Relaxed surfaces of LaSnPd6 (P4/mmm)

Miller indices refer to the conventional cell with roughly a = 4.1 Å, c = 16.3 Å. A slab's termination, or an adsorbate's site, needn't be the most stable one. Unless it was free, the lattice is the bulk crystal's, which may come from another functional.

A (114) slab (6 La, 36 Pd and 6 Sn atoms), relaxed in RPBE:
48
Lattice="5.9328 0 0 0 20.3819 0 0 0 20.7397" pbc="T T F"
La 0 11.69 7.745
La 2.966 16.961 7.696
Sn 0 1.709 8.04
Pd 1.469 9.062 8.006
Pd 4.464 9.062 8.006
Pd 2.966 11.748 8.002
Pd 1.506 14.32 7.977
Pd 4.427 14.32 7.977
Pd 0 16.999 7.951
Pd 2.966 1.655 8.064
Pd 1.479 4.133 8.114
Pd 4.453 4.133 8.114
Pd 0 6.593 8.139
Sn 2.966 6.592 8.127
Pd 1.462 19.58 8.075
Pd 4.471 19.58 8.075
Pd 1.525 17.837 10.299
Pd 4.407 17.837 10.299
Sn 2.966 20.324 10.322
Pd 1.483 2.42 10.37
Pd 4.45 2.42 10.37
Sn 0 4.897 10.418
Pd 2.966 4.907 10.382
Pd 1.441 7.385 10.441
Pd 4.492 7.385 10.441
Pd 0 10.001 10.361
La 2.966 9.99 10.387
Pd 1.483 12.611 10.37
Pd 4.45 12.611 10.37
La 0 15.231 10.353
Pd 2.966 15.22 10.379
Pd 0 20.314 10.357
Pd 1.487 0.706 12.625
Pd 4.446 0.706 12.625
Sn 0 18.629 12.613
Pd 2.966 18.628 12.601
Sn 2.966 3.131 12.7
Pd 0 3.185 12.675
Pd 1.504 5.642 12.665
Pd 4.428 5.642 12.665
Pd 0 13.474 12.738
Pd 1.497 16.16 12.733
Pd 4.436 16.16 12.733
Pd 2.966 8.223 12.789
Pd 1.46 10.901 12.763
Pd 4.472 10.901 12.763
La 0 8.26 13.044
La 2.966 13.532 12.995

A (114) slab with O added as an adsorbate (6 La, 1 O, 36 Pd and 6 Sn atoms), relaxed in RPBE with the first 32 atoms held:
49
Lattice="5.9328 0 0 0 20.3819 0 0 0 20.7397" pbc="T T F"
La 2.966 16.961 6.446
La 0 11.69 6.495
Pd 1.506 14.32 6.727
Pd 4.427 14.32 6.727
Pd 0 16.999 6.701
Sn 0 1.709 6.79
Pd 2.966 1.655 6.814
Pd 1.469 9.062 6.756
Pd 4.464 9.062 6.756
Pd 2.966 11.748 6.752
Pd 1.462 19.58 6.825
Pd 4.471 19.58 6.825
Pd 1.479 4.133 6.864
Pd 4.453 4.133 6.864
Pd 0 6.593 6.889
Sn 2.966 6.592 6.877
Pd 1.525 17.837 9.049
Pd 4.407 17.837 9.049
Pd 1.483 2.42 9.12
Pd 4.45 2.42 9.12
Pd 2.966 4.907 9.132
Pd 0 10.001 9.111
La 2.966 9.99 9.137
Pd 1.483 12.611 9.12
Pd 4.45 12.611 9.12
La 0 15.231 9.103
Pd 2.966 15.22 9.129
Pd 0 20.314 9.107
Sn 2.966 20.324 9.072
Sn 0 4.897 9.168
Pd 1.441 7.385 9.191
Pd 4.492 7.385 9.191
Pd 2.949 18.719 11.338
Pd 4.457 0.732 11.387
Pd 1.487 0.752 11.388
Pd 5.931 3.196 11.429
Pd 1.507 5.627 11.415
Pd 4.431 5.631 11.414
Pd 4.374 16.33 11.408
Sn 0.01 18.695 11.369
Sn 2.976 3.147 11.456
Pd 2.98 8.182 11.538
Pd 1.473 10.761 11.531
Pd 4.481 10.778 11.51
Pd 5.91 13.224 11.463
Pd 1.445 16.346 11.527
La 0.015 8.251 11.835
La 3.059 13.542 11.981
O 1.28 14.476 12.641

A (114) slab with O added as an adsorbate (6 La, 1 O, 36 Pd and 6 Sn atoms), relaxed in RPBE with the first 32 atoms held:
49
Lattice="5.9328 0 0 0 20.3819 0 0 0 20.7397" pbc="T T F"
La 2.966 16.961 6.446
La 0 11.69 6.495
Pd 1.506 14.32 6.727
Pd 4.427 14.32 6.727
Pd 0 16.999 6.701
Sn 0 1.709 6.79
Pd 2.966 1.655 6.814
Pd 1.469 9.062 6.756
Pd 4.464 9.062 6.756
Pd 2.966 11.748 6.752
Pd 1.462 19.58 6.825
Pd 4.471 19.58 6.825
Pd 1.479 4.133 6.864
Pd 4.453 4.133 6.864
Pd 0 6.593 6.889
Sn 2.966 6.592 6.877
Pd 1.525 17.837 9.049
Pd 4.407 17.837 9.049
Pd 1.483 2.42 9.12
Pd 4.45 2.42 9.12
Pd 2.966 4.907 9.132
Pd 0 10.001 9.111
La 2.966 9.99 9.137
Pd 1.483 12.611 9.12
Pd 4.45 12.611 9.12
La 0 15.231 9.103
Pd 2.966 15.22 9.129
Pd 0 20.314 9.107
Sn 2.966 20.324 9.072
Sn 0 4.897 9.168
Pd 1.441 7.385 9.191
Pd 4.492 7.385 9.191
Sn 0 18.653 11.349
Pd 2.966 18.778 11.321
Pd 1.465 0.756 11.389
Pd 4.468 0.756 11.389
Pd 0 3.202 11.438
Pd 1.51 5.618 11.414
Pd 4.423 5.618 11.414
Pd 0 13.187 11.427
Sn 2.966 3.135 11.454
Pd 2.966 8.166 11.537
Pd 1.515 16.37 11.513
Pd 4.418 16.37 11.513
Pd 1.454 10.702 11.552
Pd 4.479 10.702 11.552
La 0 8.178 11.854
La 2.966 13.399 11.961
O 2.966 15.31 12.769

A (114) slab with CO added as an adsorbate (1 C, 6 La, 1 O, 36 Pd and 6 Sn atoms), relaxed in RPBE with the first 32 atoms held:
50
Lattice="5.9328 0 0 0 20.3819 0 0 0 20.7397" pbc="T T F"
La 2.966 16.961 6.446
La 0 11.69 6.495
Pd 1.506 14.32 6.727
Pd 4.427 14.32 6.727
Pd 0 16.999 6.701
Sn 0 1.709 6.79
Pd 2.966 1.655 6.814
Pd 1.469 9.062 6.756
Pd 4.464 9.062 6.756
Pd 2.966 11.748 6.752
Pd 1.462 19.58 6.825
Pd 4.471 19.58 6.825
Pd 1.479 4.133 6.864
Pd 4.453 4.133 6.864
Pd 0 6.593 6.889
Sn 2.966 6.592 6.877
Pd 1.525 17.837 9.049
Pd 4.407 17.837 9.049
Pd 1.483 2.42 9.12
Pd 4.45 2.42 9.12
Pd 2.966 4.907 9.132
Pd 0 10.001 9.111
La 2.966 9.99 9.137
Pd 1.483 12.611 9.12
Pd 4.45 12.611 9.12
La 0 15.231 9.103
Pd 2.966 15.22 9.129
Pd 0 20.314 9.107
Sn 2.966 20.324 9.072
Sn 0 4.897 9.168
Pd 1.441 7.385 9.191
Pd 4.492 7.385 9.191
Pd 2.966 18.649 11.348
Pd 1.485 0.716 11.379
Pd 4.448 0.716 11.379
Pd 0 3.198 11.415
Pd 1.52 5.659 11.429
Pd 4.413 5.659 11.429
Sn 0 18.645 11.361
Sn 2.966 3.113 11.462
Pd 0 13.427 11.479
Pd 1.499 16.172 11.484
Pd 4.434 16.172 11.484
Pd 2.966 8.264 11.602
Pd 1.478 10.862 11.576
Pd 4.453 10.862 11.576
La 0 8.069 11.828
La 2.966 13.666 11.76
C 2.965 10.019 12.826
O 2.965 10.062 14.031

A (114) slab with CO added as an adsorbate (1 C, 6 La, 1 O, 36 Pd and 6 Sn atoms), relaxed in RPBE with the first 32 atoms held:
50
Lattice="5.9328 0 0 0 20.3819 0 0 0 20.7397" pbc="T T F"
La 2.966 16.961 6.446
La 0 11.69 6.495
Pd 1.506 14.32 6.727
Pd 4.427 14.32 6.727
Pd 0 16.999 6.701
Sn 0 1.709 6.79
Pd 2.966 1.655 6.814
Pd 1.469 9.062 6.756
Pd 4.464 9.062 6.756
Pd 2.966 11.748 6.752
Pd 1.462 19.58 6.825
Pd 4.471 19.58 6.825
Pd 1.479 4.133 6.864
Pd 4.453 4.133 6.864
Pd 0 6.593 6.889
Sn 2.966 6.592 6.877
Pd 1.525 17.837 9.049
Pd 4.407 17.837 9.049
Pd 1.483 2.42 9.12
Pd 4.45 2.42 9.12
Pd 2.966 4.907 9.132
Pd 0 10.001 9.111
La 2.966 9.99 9.137
Pd 1.483 12.611 9.12
Pd 4.45 12.611 9.12
La 0 15.231 9.103
Pd 2.966 15.22 9.129
Pd 0 20.314 9.107
Sn 2.966 20.324 9.072
Sn 0 4.897 9.168
Pd 1.441 7.385 9.191
Pd 4.492 7.385 9.191
Pd 2.966 18.637 11.348
Pd 1.474 0.7 11.38
Pd 4.459 0.7 11.38
Sn 2.966 3.071 11.434
Sn 0 18.613 11.364
Pd 1.479 5.598 11.479
Pd 4.454 5.598 11.479
Pd 2.966 8.181 11.522
Pd 1.472 10.927 11.518
Pd 4.461 10.927 11.518
Pd 0 13.489 11.489
Pd 1.5 16.166 11.486
Pd 4.432 16.166 11.486
Pd 0 3.196 11.552
La 0 8.39 11.778
La 2.966 13.573 11.762
C 0 4.914 12.836
O 0 4.964 14.026
